Relaxed crystal structures

TlAuS (Cmcm), relaxed in r2SCAN:
{"group": "Cmcm", "cell": {"a": 6.408, "b": 7.545, "c": 6.803}, "sites": [["Tl", "4c", 0, 0.6479, 0.25], ["Au", "4a", 0, 0, 0], ["S", "4c", 0, 0.2095, 0.25]]}

TlAuS (Pmma), relaxed in r2SCAN:
{"group": "Pmma", "cell": {"a": 6.694, "b": 4.527, "c": 5.345}, "sites": [["Tl", "2e", 0.25, 0, 0.3041], ["Au", "2b", 0, 0.5, 0], ["S", "2f", 0.25, 0.5, 0.6998]]}

TlAuS (P42/nmc), relaxed in r2SCAN:
{"group": "P4_2/nmc", "origin": 1, "cell": {"a": 9.744, "c": 6.943}, "sites": [["Tl", "8g", 0, 0.2589, 0.5858], ["Au", "8f", 0.1605, 0.1605, 0], ["S", "8g", 0, 0.2993, 0.1529]]}

NaTlS (Pnma), relaxed in PBEsol:
{"group": "Pnma", "cell": {"a": 7.295, "b": 4.665, "c": 8.465}, "sites": [["Tl", "4c", 0.0154, 0.25, 0.6819], ["Na", "4c", 0.1424, 0.25, 0.0819], ["S", "4c", 0.7495, 0.25, 0.0895]]}

LiTlS (P4/nmm), relaxed in PBEsol:
{"group": "P4/nmm", "origin": 2, "cell": {"a": 3.904, "c": 8.287}, "sites": [["Li", "2a", 0.75, 0.25, 0], ["Tl", "2c", 0.25, 0.25, 0.6588], ["S", "2c", 0.25, 0.25, 0.1731]]}

KTlS (Pnma), relaxed in PBEsol:
{"group": "Pnma", "cell": {"a": 7.456, "b": 3.975, "c": 12.162}, "sites": [["K", "4c", -0.0463, 0.25, 0.7161], ["Tl", "4c", 0.2112, 0.25, 0.0364], ["S", "4c", 0.8498, 0.25, 0.1229]]}

NaTlS (Pnma), relaxed in r2SCAN:
{"group": "Pnma", "cell": {"a": 7.493, "b": 4.715, "c": 8.432}, "sites": [["Tl", "4c", 0.0201, 0.25, 0.6815], ["Na", "4c", 0.1403, 0.25, 0.0826], ["S", "4c", 0.7565, 0.25, 0.0893]]}

BaPdS (P213), relaxed in PBEsol:
{"group": "P2_13", "cell": {"a": 6.538}, "sites": [["Ba", "4a", 0.0866, 0.0866, 0.0866], ["Pd", "4a", 0.4037, 0.4037, 0.4037], ["S", "4a", 0.8151, 0.8151, 0.8151]]}

LaSeS (Pnma), relaxed in r2SCAN:
{"group": "Pnma", "cell": {"a": 8.37, "b": 16.8, "c": 4.205}, "sites": [["La", "8d", 0.3719, 0.1071, 0.2783], ["S", "8d", 0.3746, 0.9339, 0.2597], ["Se", "4c", 0.3851, 0.25, 0.8143], ["Se", "4c", 0.6164, 0.25, 0.1666]]}

BiSF (P4/nmm), relaxed in PBEsol:
{"group": "P4/nmm", "origin": 2, "cell": {"a": 3.895, "c": 6.957}, "sites": [["Bi", "2c", 0.25, 0.25, 0.2376], ["S", "2c", 0.25, 0.25, 0.6383], ["F", "2a", 0.75, 0.25, 0]]}

AcSeS (Pnma), relaxed in r2SCAN:
{"group": "Pnma", "cell": {"a": 8.585, "b": 17.365, "c": 4.323}, "sites": [["Ac", "8d", 0.3721, 0.1077, 0.276], ["S", "8d", 0.3746, 0.9337, 0.2594], ["Se", "4c", 0.3878, 0.25, 0.8101], ["Se", "4c", 0.6162, 0.25, 0.151]]}

LaSeS (P4bm), relaxed in r2SCAN:
{"group": "P4bm", "cell": {"a": 8.373, "c": 8.415}, "sites": [["La", "2a", 0, 0, 0.2809], ["La", "2b", 0.5, 0, 0.277], ["La", "4c", 0.2642, 0.7642, 0.7072], ["S", "2a", 0, 0, 0.6294], ["S", "2b", 0.5, 0, 0.6249], ["S", "4c", 0.2542, 0.7542, 0.3599], ["Se", "8d", 0.2525, 0.0362, -0.0053]]}

LaSeS (P21/c), relaxed in r2SCAN:
{"group": "P2_1/c", "cell": {"a": 9.4, "b": 4.182, "c": 8.39, "beta": 116.47}, "sites": [["La", "4e", 0.286, 0.2798, 0.5164], ["S", "4e", 0.6334, 0.2449, 0.691], ["Se", "4e", 0.0022, 0.8208, 0.3838]]}
